Relaxed structures from a DFT study of the gas-phase protolysis MoF6 + N2H4 → Mo(NH2NH)F5 + HF

They can include metastable forms and fragments. Learned potentials proposed many of the starting structures.

A free molecule (5 F, 3 H, 1 Mo and 2 N atoms, singlet), relaxed in ωB97X-D3(BJ):
11
pbc="F F F"
Mo -0.753 -0.258 -0.177
F -0.139 -1.572 -1.377
F -2.407 -0.876 -0.668
F -0.647 -1.458 1.197
F -1.849 1.123 0.481
F -0.281 0.909 -1.535
N 0.52 0.793 0.979
H 0.567 1.761 0.668
N 1.33 -0.026 0.225
H 1.866 0.362 -0.546
H 1.795 -0.757 0.754

The products' complex (6 F, 4 H, 1 Mo and 2 N atoms, singlet), relaxed in ωB97X-D3(BJ):
13
pbc="F F F"
Mo 0.896 0.49 0.184
F 0.43 0.4 -1.701
F -1.985 -0.217 -2.068
F 1.507 -1.228 -0.069
F 2.359 1.38 -0.467
F -0.16 1.968 0.265
F 1.905 0.666 1.753
N -0.341 -0.249 1.582
H 0.061 -1.048 2.068
H -1.074 0.06 -2.145
N -0.927 -0.587 0.395
H -0.888 -1.543 0.05
H -1.782 -0.093 0.153

The reactants' complex (6 F, 4 H, 1 Mo and 2 N atoms, singlet), relaxed in ωB97X-D3(BJ):
13
pbc="F F F"
Mo -0.974 0.049 0.675
F -0.985 1.098 -0.865
F -2.276 -1.075 1.32
F -0.94 -1.289 -0.62
F -0.015 1.36 1.586
F -2.326 1.225 1.078
F 0.038 -1.012 1.825
N 1.384 -0.129 -1.54
H 0.874 0.626 -1.994
H 0.913 -0.984 -1.828
N 1.133 0.009 -0.148
H 1.605 -0.751 0.339
H 1.569 0.872 0.171
